Relaxed surfaces of Sc2AsTe (P63/mmc)

Miller indices refer to the conventional cell with roughly a = 3.9 Å, c = 13.2 Å. A slab's termination, or an adsorbate's site, needn't be the most stable one. Unless it was free, the lattice is the bulk crystal's, which may come from another functional.

A (10-10) slab (8 As, 16 Sc and 8 Te atoms), relaxed in PBEsol:
32
Lattice="3.9225 0 0 0 13.1969 0 0 0 29.6204" pbc="T T F"
Te 1.961 3.299 7.427
Sc 0 1.588 8.795
Sc 0 5.01 8.795
As 1.961 0.025 9.665
As 1.961 6.573 9.665
Sc 0 7.858 10.93
Sc 0 11.937 10.93
Te 0 3.299 11.027
Te 1.961 9.898 11.769
Sc 1.961 1.42 12.072
Sc 1.961 5.178 12.072
As 0 0.032 13.177
As 0 6.567 13.177
Sc 1.961 8.043 14.182
Sc 1.961 11.752 14.182
Te 1.961 3.299 14.336
Te 0 9.898 15.285
Sc 0 1.444 15.438
Sc 0 5.154 15.438
As 1.961 6.63 16.443
As 1.961 13.165 16.443
Sc 0 8.018 17.548
Sc 0 11.777 17.548
Te 0 3.299 17.852
Te 1.961 9.898 18.594
Sc 1.961 1.26 18.69
Sc 1.961 5.338 18.69
As 0 6.624 19.956
As 0 13.172 19.956
Sc 1.961 8.187 20.826
Sc 1.961 11.608 20.826
Te 0 9.898 22.194

A (10-11) slab (8 As, 16 Sc and 8 Te atoms), relaxed in PBEsol with the first 15 atoms held:
32
Lattice="3.9225 0 0 1.9613 13.6271 0 0 0 29.2366" pbc="T T F"
Sc 3.923 6.641 11.917
As 1.961 11.933 12.11
Sc 1.961 3.599 12.304
Sc 3.923 10.272 12.852
Te 1.961 8.174 13.481
As 3.923 4.696 13.755
Te 1.961 1.219 14.03
Sc 1.961 12.748 14.659
Sc 1.961 5.794 15.207
As 3.923 11.087 15.4
Sc 3.923 2.752 15.593
Sc 1.961 9.425 16.142
Te 3.923 7.327 16.771
As 1.961 3.85 17.045
Te 3.923 0.372 17.319
Te 1.961 2.892 7.426
Sc 3.923 0.864 8.292
As 3.923 12.756 8.763
Sc 3.923 4.255 9.161
Sc 1.961 11.085 9.671
Te 3.923 9.046 10.134
As 1.961 5.553 10.4
Te 3.923 2.013 10.856
Sc 3.923 13.553 11.406
Sc 3.923 11.869 17.84
Sc 3.923 4.945 18.567
Sc 1.961 1.972 18.782
As 1.961 10.349 18.794
Sc 3.923 8.656 19.206
Te 1.961 6.678 20.203
As 3.923 2.753 20.401
Sc 1.961 4.134 21.238

A (20-21) slab (14 As, 28 Sc and 14 Te atoms), relaxed in PBEsol with the first 28 atoms held:
56
Lattice="3.9225 0 0 1.9613 26.6115 0 0 0 28.9798" pbc="T T F"
Sc 3.923 20.468 11.744
Sc 1.961 13.779 12.025
As 3.923 5.677 12.124
Sc 3.923 24.187 12.223
Sc 1.961 17.498 12.504
Te 1.961 2.26 12.826
As 3.923 12.222 12.966
Te 1.961 22.183 13.107
Sc 1.961 6.945 13.429
Sc 3.923 0.256 13.71
As 3.923 18.766 13.809
Sc 1.961 10.664 13.908
Sc 3.923 3.975 14.188
Te 1.961 15.349 14.511
As 3.923 25.311 14.651
Te 3.923 8.66 14.791
Sc 1.961 20.034 15.114
Sc 3.923 13.345 15.394
As 1.961 5.244 15.493
Sc 1.961 23.753 15.592
Sc 3.923 17.064 15.873
Te 3.923 1.827 16.195
As 1.961 11.788 16.336
Te 3.923 21.749 16.476
Sc 3.923 6.512 16.798
Sc 3.923 26.434 17.079
As 1.961 18.332 17.178
Sc 3.923 10.231 17.277
Te 1.961 16.286 7.721
Sc 3.923 4.867 7.987
As 1.961 6.332 8.655
Sc 3.923 14.381 8.824
Te 3.923 2.486 9.347
Sc 3.923 17.823 9.306
As 1.961 12.699 9.468
Sc 3.923 7.321 10.158
As 1.961 19.296 10.348
Sc 1.961 0.641 10.574
Sc 3.923 11.258 10.572
Sc 1.961 4.4 10.751
Te 3.923 15.784 11.248
As 1.961 25.616 11.16
Te 1.961 9.171 11.283
Sc 1.961 3.662 17.517
Te 3.923 14.886 17.948
Te 1.961 8.241 18.055
As 1.961 24.929 18.146
Sc 3.923 19.706 18.357
Sc 1.961 12.918 18.657
Sc 3.923 23.242 18.825
As 3.923 4.77 18.958
As 3.923 11.371 19.778
Te 1.961 21.298 19.909
Sc 1.961 6.238 20.018
Sc 1.961 9.707 20.457
Te 3.923 7.798 21.574

A (10-12) slab (8 As, 16 Sc and 8 Te atoms), relaxed in PBEsol:
32
Lattice="3.9225 0 0 0 14.8431 0 0 0 27.2783" pbc="T T F"
Sc 0 3.296 7.907
Te 0 0.606 8.423
As 1.961 4.437 9.019
As 0 11.616 9.092
Sc 1.961 13.34 9.058
Te 0 7.769 9.512
Sc 1.961 9.844 9.664
Sc 1.961 1.953 10.374
Sc 0 5.046 10.733
Te 1.961 14.155 11.728
Sc 0 11.945 11.85
As 0 2.702 12.06
As 1.961 10.183 12.238
Sc 0 8.37 12.375
Te 1.961 6.19 12.578
Sc 0 0.488 13.585
Sc 1.961 3.471 13.693
Te 0 12.612 14.701
Sc 1.961 10.432 14.903
As 0 8.618 15.041
As 1.961 1.256 15.218
Sc 1.961 6.857 15.428
Te 0 4.647 15.55
Sc 1.961 13.756 16.545
Sc 0 2.006 16.905
Sc 0 8.957 17.614
Te 1.961 11.033 17.767
Sc 0 5.462 18.22
As 1.961 7.186 18.186
As 0 14.365 18.26
Te 1.961 3.353 18.855
Sc 1.961 0.663 19.371
